Relaxed structures: P4/nmm BiOCl(001) on I-42d MgGeP2(100)

4 cells of BiOCl(001) on 1 of MgGeP2(100), with [110] along [010]; the film is strained by +4.4% and −3.8% in the plane and +0.5% along its normal. The learned potential PET-MAD placed the film on the substrate, for up to three pairs of terminations. DFT then relaxed up to 6 Å on each side of the interface, with the rest of the substrate held and the rest of the film rigid, and the same atoms of each slab alone.

The interface (24 Bi, 24 Cl, 14 Ge, 14 Mg, 24 O and 28 P atoms), relaxed in r2SCAN+rVV10:
128
Lattice="5.7457 0 0 0 10.5878 0 0 0 56" pbc="T T F"
P 3.9 5.692 7.266
P 2.239 4.255 7.447
Ge 3.332 2.536 8.704
Ge 0.035 5.057 8.759
Mg 3.176 7.465 8.895
Mg 5.265 0.74 9.116
P 1.728 1.377 10.059
P 1.16 6.672 10.066
P 4.499 3.845 10.257
P 4.306 9.283 10.276
Mg 2.848 5.29 11.566
Ge 0.003 7.956 11.602
Ge 2.838 10.586 11.578
Mg 0.169 2.516 11.73
P 1.436 9.264 12.868
P 4.136 1.323 13.041
P 4.483 6.617 13.041
P 1.436 3.97 13.215
Mg 0 0 14.478
Ge 2.873 2.647 14.478
Ge 0 5.294 14.478
Mg 2.873 7.941 14.478
P 4.309 3.97 15.741
P 1.61 1.323 15.914
P 1.263 6.617 15.914
P 4.309 9.264 16.088
Ge 2.873 0 17.351
Mg 0 2.647 17.351
Mg 2.873 5.294 17.351
Ge 0 7.941 17.351
P 1.436 9.264 18.614
P 4.136 1.323 18.787
P 4.483 6.617 18.787
P 1.436 3.97 18.96
Mg 0 0 20.224
Ge 2.873 2.647 20.224
Ge 0 5.294 20.224
Mg 2.873 7.941 20.224
P 4.309 3.97 21.487
P 1.61 1.323 21.66
P 1.263 6.617 21.66
P 4.308 9.251 21.847
Mg 5.551 2.45 22.968
Mg 2.931 5.363 23.14
Ge 0.026 7.978 23.127
Ge 2.884 10.563 23.12
P 1.299 3.83 24.307
P 1.394 9.349 24.458
P 4.059 1.287 24.605
P 4.558 6.748 24.669
Ge 2.362 2.379 25.816
Ge 0.006 5.046 25.766
Mg 0.272 0.552 26.038
Mg 2.722 7.864 26.034
P 3.631 4.1 26.971
P 2.018 5.676 27.056
Cl 4.886 0.722 28.296
Cl 1.976 8.889 28.329
Cl 4.783 6.389 28.767
Cl 1.339 3.339 28.939
Bi 1.631 6.134 29.941
Bi 4.467 3.517 30.047
Bi 1.611 0.851 30.209
Bi 4.528 8.822 30.215
O 0.138 4.827 31.304
O 3.06 4.837 31.261
O 3.109 7.518 31.329
O 0.173 2.134 31.389
O 3.052 2.164 31.371
O 0.183 7.533 31.41
O 0.249 10.131 31.414
O 3.117 10.138 31.397
Bi 1.599 3.543 32.548
Bi 4.506 6.158 32.554
Bi 1.651 8.759 32.648
Bi 4.497 0.891 32.682
Cl 1.642 0.865 33.96
Cl 4.515 3.512 33.96
Cl 1.642 6.159 33.96
Cl 4.515 8.806 33.96
Cl 4.514 0.866 36.153
Cl 1.641 3.513 36.153
Cl 4.514 6.16 36.153
Cl 1.641 8.807 36.153
Bi 1.638 0.864 37.496
Bi 4.511 3.51 37.496
Bi 1.638 6.157 37.496
Bi 4.511 8.805 37.496
O 3.075 2.186 38.749
O 0.202 4.833 38.749
O 3.075 7.48 38.749
O 0.202 10.127 38.749
O 0.203 2.187 38.752
O 3.076 4.834 38.752
O 0.203 7.481 38.752
O 3.076 10.128 38.752
Bi 4.516 0.865 40.005
Bi 1.643 3.512 40.005
Bi 4.516 6.159 40.005
Bi 1.643 8.806 40.005
Cl 1.642 0.865 41.348
Cl 4.515 3.512 41.348
Cl 1.642 6.159 41.348
Cl 4.515 8.806 41.348
Cl 4.514 0.866 43.54
Cl 1.641 3.513 43.54
Cl 4.514 6.16 43.54
Cl 1.641 8.807 43.54
Bi 1.635 0.869 44.89
Bi 4.508 3.516 44.89
Bi 1.635 6.163 44.89
Bi 4.508 8.81 44.89
O 0.203 2.192 46.135
O 3.075 2.191 46.134
O 0.202 4.838 46.134
O 3.076 4.839 46.135
O 0.203 7.486 46.135
O 3.075 7.485 46.134
O 0.202 10.132 46.134
O 3.076 10.133 46.135
Bi 4.511 0.869 47.384
Bi 1.638 3.516 47.384
Bi 4.511 6.163 47.384
Bi 1.638 8.81 47.384
Cl 1.641 0.873 48.764
Cl 4.514 3.52 48.764
Cl 1.641 6.167 48.764
Cl 4.514 8.814 48.764

The strained slab of P4/nmm BiOCl(001) alone (24 Bi, 24 Cl and 24 O atoms), relaxed in r2SCAN+rVV10:
72
Lattice="5.7457 0 0 0 10.5878 0 0 0 33.6" pbc="T T F"
Cl 4.508 0.866 6.787
Cl 1.635 3.512 6.785
Cl 4.509 6.16 6.785
Cl 1.636 8.808 6.787
Bi 1.63 0.864 8.169
Bi 4.503 3.511 8.167
Bi 1.631 6.159 8.167
Bi 4.503 8.805 8.168
O 0.193 2.188 9.418
O 3.068 2.188 9.416
O 0.194 4.836 9.416
O 3.067 4.835 9.417
O 0.194 7.482 9.417
O 3.068 7.483 9.416
O 0.193 10.129 9.417
O 3.068 10.129 9.418
Bi 4.5 0.867 10.661
Bi 1.629 3.514 10.661
Bi 4.501 6.162 10.661
Bi 1.629 8.807 10.66
Cl 1.635 0.865 12.011
Cl 4.508 3.512 12.011
Cl 1.635 6.159 12.011
Cl 4.508 8.806 12.011
Cl 4.507 0.867 14.204
Cl 1.634 3.513 14.204
Cl 4.507 6.16 14.204
Cl 1.634 8.807 14.204
Bi 1.631 0.864 15.547
Bi 4.504 3.511 15.547
Bi 1.631 6.158 15.547
Bi 4.504 8.805 15.547
O 0.196 2.188 16.803
O 3.068 2.187 16.8
O 0.195 4.834 16.8
O 3.068 4.834 16.803
O 0.196 7.481 16.803
O 3.068 7.48 16.8
O 0.195 10.127 16.8
O 3.068 10.128 16.803
Bi 4.509 0.866 18.056
Bi 1.636 3.513 18.056
Bi 4.509 6.16 18.056
Bi 1.636 8.807 18.056
Cl 1.635 0.865 19.399
Cl 4.508 3.512 19.399
Cl 1.635 6.159 19.399
Cl 4.508 8.806 19.399
Cl 4.507 0.867 21.592
Cl 1.634 3.513 21.592
Cl 4.507 6.16 21.592
Cl 1.634 8.807 21.592
Bi 1.628 0.87 22.941
Bi 4.5 3.516 22.941
Bi 1.628 6.163 22.941
Bi 4.5 8.81 22.941
O 0.196 2.193 24.187
O 3.068 2.191 24.185
O 0.195 4.838 24.185
O 3.069 4.84 24.187
O 0.196 7.487 24.187
O 3.068 7.485 24.185
O 0.195 10.132 24.185
O 3.069 10.134 24.187
Bi 4.503 0.869 25.436
Bi 1.631 3.516 25.436
Bi 4.503 6.163 25.436
Bi 1.631 8.81 25.436
Cl 1.634 0.873 26.815
Cl 4.507 3.52 26.815
Cl 1.634 6.167 26.815
Cl 4.507 8.814 26.815

The interface (24 Bi, 24 Cl, 14 Ge, 14 Mg, 24 O and 28 P atoms), relaxed in r2SCAN+rVV10:
128
Lattice="5.7457 0 0 0 10.5878 0 0 0 56" pbc="T T F"
P 0.768 8.489 7.206
P 5 6.987 7.411
Mg 2.767 7.796 8.623
Ge 2.406 3.184 8.896
Mg 0.284 10.153 8.968
Ge 5.506 5.594 9.089
P 4.334 3.839 10.015
P 1.694 1.324 10.162
P 1.367 6.554 10.411
P 4.221 9.187 10.411
Mg 0.039 2.579 11.694
Ge 0.014 7.936 11.72
Ge 2.885 10.585 11.716
Mg 2.969 5.184 11.767
P 1.436 9.264 12.989
P 4.136 1.323 13.162
P 4.483 6.617 13.162
P 1.436 3.97 13.335
Mg 0 0 14.598
Ge 2.873 2.647 14.598
Ge 0 5.294 14.598
Mg 2.873 7.941 14.598
P 4.309 3.97 15.862
P 1.61 1.323 16.035
P 1.263 6.617 16.035
P 4.309 9.264 16.208
Ge 2.873 0 17.471
Mg 0 2.647 17.471
Mg 2.873 5.294 17.471
Ge 0 7.941 17.471
P 1.436 9.264 18.735
P 4.136 1.323 18.908
P 4.483 6.617 18.908
P 1.436 3.97 19.081
Mg 0 0 20.344
Ge 2.873 2.647 20.344
Ge 0 5.294 20.344
Mg 2.873 7.941 20.344
P 4.309 3.97 21.607
P 1.61 1.323 21.781
P 1.263 6.617 21.781
P 4.284 9.257 21.906
Mg 2.795 5.286 23.22
Ge 0.001 7.977 23.166
Ge 2.869 10.554 23.219
Mg 0.064 2.657 23.263
P 1.389 9.263 24.519
P 4.287 1.171 24.571
P 4.425 6.673 24.612
P 1.793 3.807 25.012
Ge 5.191 4.612 25.613
Mg 5.138 9.97 26.01
Ge 3.497 2.651 26.225
Mg 1.995 7.565 26.282
P 4.499 7.653 26.527
P 1.346 5.176 26.682
Cl 4.507 10.383 28.527
Cl 1.269 2.336 28.78
Cl 1.516 7.789 28.789
Cl 4.232 5.003 28.893
Bi 1.434 4.981 30.038
Bi 4.309 2.408 30.138
Bi 4.306 7.67 30.124
Bi 1.418 10.382 30.216
O 2.871 6.375 31.342
O 2.863 1.067 31.411
O 5.725 1.064 31.4
O 2.833 3.707 31.368
O 5.715 3.703 31.368
O 5.735 6.375 31.351
O 0.01 9.022 31.377
O 2.906 9.02 31.377
Bi 4.296 5.056 32.592
Bi 1.438 7.665 32.601
Bi 1.426 2.419 32.654
Bi 4.298 10.322 32.665
Cl 4.3 2.395 33.964
Cl 1.427 5.042 33.964
Cl 4.3 7.688 33.964
Cl 1.427 10.335 33.964
Cl 1.426 2.396 36.157
Cl 4.299 5.043 36.157
Cl 1.426 7.69 36.157
Cl 4.299 10.337 36.157
Bi 4.296 2.393 37.5
Bi 1.423 5.04 37.5
Bi 4.296 7.687 37.5
Bi 1.423 10.334 37.5
O 2.86 1.069 38.753
O 5.733 1.07 38.756
O 2.861 3.717 38.756
O 5.733 3.716 38.753
O 2.86 6.363 38.753
O 5.733 6.364 38.756
O 2.861 9.011 38.756
O 5.733 9.01 38.753
Bi 1.428 2.395 40.009
Bi 4.301 5.042 40.009
Bi 1.428 7.689 40.009
Bi 4.301 10.336 40.009
Cl 4.3 2.395 41.352
Cl 1.427 5.042 41.352
Cl 4.3 7.688 41.352
Cl 1.427 10.335 41.352
Cl 1.426 2.396 43.545
Cl 4.299 5.043 43.545
Cl 1.426 7.69 43.545
Cl 4.299 10.337 43.545
Bi 4.293 2.399 44.894
Bi 1.42 5.046 44.894
Bi 4.293 7.693 44.894
Bi 1.42 10.34 44.894
O 2.86 1.074 46.138
O 5.734 1.075 46.14
O 2.861 3.722 46.14
O 5.733 3.721 46.138
O 2.86 6.368 46.138
O 5.734 6.369 46.14
O 2.861 9.016 46.14
O 5.733 9.014 46.138
Bi 1.423 2.398 47.389
Bi 4.296 5.045 47.389
Bi 1.423 7.692 47.389
Bi 4.296 10.339 47.389
Cl 4.299 2.402 48.768
Cl 1.426 5.049 48.768
Cl 4.299 7.696 48.768
Cl 1.426 10.343 48.768
